Relaxed crystal structures

HgSe (F-43m), relaxed in PBE:
{"group": "F-43m", "cell": {"a": 6.26}, "sites": [["Hg", "4a", 0, 0, 0], ["Se", "4c", 0.25, 0.25, 0.25]]}

HgSe (Fm-3m), relaxed in PBE:
{"group": "Fm-3m", "cell": {"a": 5.794}, "sites": [["Hg", "4a", 0, 0, 0], ["Se", "4b", 0.5, 0.5, 0.5]]}

HgSe (P3221), relaxed in PBE:
{"group": "P3_221", "cell": {"a": 4.567, "c": 9.967}, "sites": [["Hg", "3a", 0.2623, 0, "2/3"], ["Se", "3b", 0.5222, 0, "1/6"]]}

HgSe (Pa-3), relaxed in PBE:
{"group": "Pa-3", "cell": {"a": 7.632}, "sites": [["Hg", "8c", 0.3442, 0.3442, 0.3442], ["Se", "8c", 0.1401, 0.1401, 0.1401]]}

HgSe (P6422), relaxed in PBE:
{"group": "P6_422", "cell": {"a": 4.368, "c": 9.905}, "sites": [["Hg", "3c", 0.5, 0, 0], ["Se", "3d", 0.5, 0, 0.5]]}

HgAs (Cmce), no spin, relaxed in PBE:
{"group": "Cmce", "cell": {"a": 7.64, "b": 8.896, "c": 7.543}, "sites": [["Hg", "8c", 0.25, 0.25, 0], ["As", "8f", 0, 0.0886, 0.1296]]}

HgSe (P63/mmc), relaxed in PBE:
{"group": "P6_3/mmc", "cell": {"a": 4.064, "c": 6.955}, "sites": [["Hg", "2a", 0, 0, 0], ["Se", "2c", "1/3", "2/3", 0.25]]}

HgSe (Pnma), relaxed in PBE:
{"group": "Pnma", "cell": {"a": 7.457, "b": 7.008, "c": 4.876}, "sites": [["Hg", "4c", 0.101, 0.25, 0.2369], ["Se", "4c", 0.343, 0.25, 0.5923]]}

HgSe (P4/nmm), relaxed in PBE:
{"group": "P4/nmm", "origin": 2, "cell": {"a": 4.609, "c": 5.405}, "sites": [["Hg", "2a", 0.75, 0.25, 0], ["Se", "2c", 0.25, 0.25, 0.2933]]}
